Relaxed point defects in Ti6Mg22O27 (Cmmm)

Each is one defect in a periodic cell, named by the atoms that it adds and removes. Nearby atoms may have rearranged, and its site needn't be the most stable one. Unless it was free, the lattice is the bulk crystal's, which may come from another functional.

One Ti vacancy (Mg66O81Ti17, net moment 2 μB), relaxed in r2SCAN:
164
Lattice="0 0 20.9543 -8.3943 0 -20.9543 -12.5915 -8.9047 -20.9543" pbc="T T T"
Mg -16.789 -7.421 -31.431
Mg -16.79 -7.422 -28.45
Mg -14.692 -5.939 -26.967
O -12.591 -2.969 -26.958
Mg -16.795 -7.427 -25.462
O -14.689 -7.422 -25.476
Mg -12.593 -4.455 -25.468
O -16.784 -5.936 -23.987
Mg -14.661 -5.938 -24.005
O -12.6 -5.935 -23.995
O -12.587 -2.969 -23.987
O -14.677 -7.419 -22.55
O -14.684 -4.458 -22.514
O -10.479 -1.485 -22.55
Ti -12.57 -7.524 -22.331
Ti -16.814 -7.323 -22.302
Ti -12.585 -4.31 -22.304
Ti -14.845 -5.971 -20.954
O -12.59 -5.927 -20.954
Ti -10.648 -2.934 -20.954
Ti -12.57 -7.524 -19.577
Ti -16.814 -7.323 -19.607
Ti -12.585 -4.31 -19.605
O -14.677 -7.419 -19.359
O -14.684 -4.458 -19.394
O -10.487 -4.446 -19.394
O -10.479 -1.485 -19.359
O -16.784 -5.936 -17.921
Mg -14.661 -5.938 -17.904
O -12.6 -5.935 -17.913
Mg -10.525 -5.93 -17.897
O -12.587 -2.969 -17.921
Mg -10.464 -2.967 -17.904
O -8.385 0 -17.92
Mg -16.795 -7.427 -16.447
O -14.689 -7.422 -16.433
Mg -12.584 -7.42 -16.44
O -10.492 -7.419 -16.432
Mg -12.593 -4.455 -16.441
O -10.495 -4.451 -16.435
Mg -8.387 -1.485 -16.44
O -12.591 -2.969 -14.95
Mg -6.295 0 -14.955
Mg -14.692 -5.939 -14.942
O -12.592 -5.936 -14.945
Mg -10.492 -5.939 -14.941
Mg -10.494 -2.966 -14.942
O -8.395 -2.969 -14.945
Mg -16.79 -7.422 -13.458
O -14.69 -7.421 -13.456
Mg -12.591 -7.421 -13.457
O -10.493 -7.421 -13.456
Mg -12.592 -4.453 -13.457
O -10.493 -4.452 -13.457
Mg -8.394 -4.452 -13.457
Mg -8.394 -1.484 -13.457
O -6.296 -1.484 -13.456
Mg -14.69 -5.937 -11.966
O -12.592 -5.936 -11.967
Mg -10.493 -5.937 -11.966
O -8.394 -5.936 -11.968
Mg -10.493 -2.968 -11.966
O -8.394 -2.968 -11.967
Mg -6.296 -2.968 -11.966
Mg -6.296 0 -11.968
O -14.69 -7.421 -10.477
Mg -12.591 -7.421 -10.477
O -10.493 -7.421 -10.477
Mg -12.592 -4.452 -10.477
O -10.493 -4.452 -10.477
Mg -8.394 -4.452 -10.477
O -6.296 -4.452 -10.477
Mg -8.394 -1.484 -10.477
O -6.296 -1.484 -10.477
Mg -14.69 -5.937 -8.988
O -12.592 -5.936 -8.988
Mg -10.493 -5.937 -8.988
O -8.394 -5.936 -8.987
Mg -10.493 -2.968 -8.988
O -8.394 -2.968 -8.988
Mg -6.296 -2.968 -8.988
Mg -6.296 0 -8.986
O -4.197 0 -8.988
O -14.69 -7.421 -7.499
Mg -12.591 -7.421 -7.497
O -10.493 -7.421 -7.499
Mg -12.592 -4.453 -7.497
O -10.493 -4.452 -7.498
Mg -8.394 -4.452 -7.497
O -6.296 -4.452 -7.498
Mg -8.394 -1.484 -7.497
O -6.296 -1.484 -7.499
Mg -4.198 -1.483 -7.496
O -12.592 -5.936 -6.01
Mg -10.492 -5.939 -6.013
O -8.394 -5.936 -6.004
Mg -10.494 -2.966 -6.012
O -8.395 -2.969 -6.01
Mg -6.295 -2.966 -6.013
Mg -6.295 0 -6
O -4.196 0 -6.009
Mg -12.584 -7.42 -4.514
O -10.492 -7.419 -4.523
O -10.495 -4.451 -4.519
O -6.298 -4.453 -4.519
Mg -8.396 -4.449 -4.513
Mg -8.387 -1.485 -4.514
O -6.295 -1.485 -4.523
Mg -4.204 -1.478 -4.508
Mg -10.525 -5.93 -3.057
Mg -10.464 -2.967 -3.05
Mg -6.328 -2.974 -3.057
O -8.403 -2.969 -3.041
O -8.385 0 -3.034
Mg -6.252 0 -2.972
O -4.196 0 -3.036
Mg -2.131 0 -3.048
O -10.5 -7.355 -1.607
O -10.487 -4.446 -1.56
O -6.303 -1.55 -1.607
Ti -8.373 -1.381 -1.377
Ti -8.388 -4.595 -1.349
Ti -4.222 -1.582 -1.348
Ti -10.359 -6.008 0
O -8.393 -2.978 0
Ti -6.162 -2.897 0
O -4.105 0 0
Ti -1.873 0 0
Ti -8.388 -4.595 1.349
Ti -4.222 -1.582 1.348
Ti -8.373 -1.381 1.377
O -10.5 -7.355 1.607
O -6.303 -1.55 1.607
O -8.403 -2.969 3.041
Mg -6.252 0 2.972
O -4.196 0 3.036
Mg -2.131 0 3.048
Mg -6.328 -2.974 3.057
O -6.298 -4.453 4.519
Mg -8.396 -4.449 4.513
O -6.295 -1.485 4.523
Mg -4.204 -1.478 4.508
O -2.098 -1.483 4.522
O -8.394 -5.936 6.004
Mg -6.295 -2.966 6.013
O -4.196 0 6.009
Mg -2.099 0 6.011
O -0.001 0 6.005
O -6.296 -4.452 7.498
Mg -4.198 -1.483 7.496
O -2.099 -1.484 7.499
O -4.197 -2.968 8.987
O -4.197 0 8.988
Mg -2.099 0 8.988
O 0 0 8.987
Mg -4.198 -1.484 10.477
O -2.099 -1.484 10.477
O -4.197 -2.968 11.968
Mg -2.099 0 11.966
O 0 0 11.967
O -2.099 -1.484 13.456
Mg -2.099 0 14.943
O -0.001 0 14.95
O -2.098 -1.483 16.433
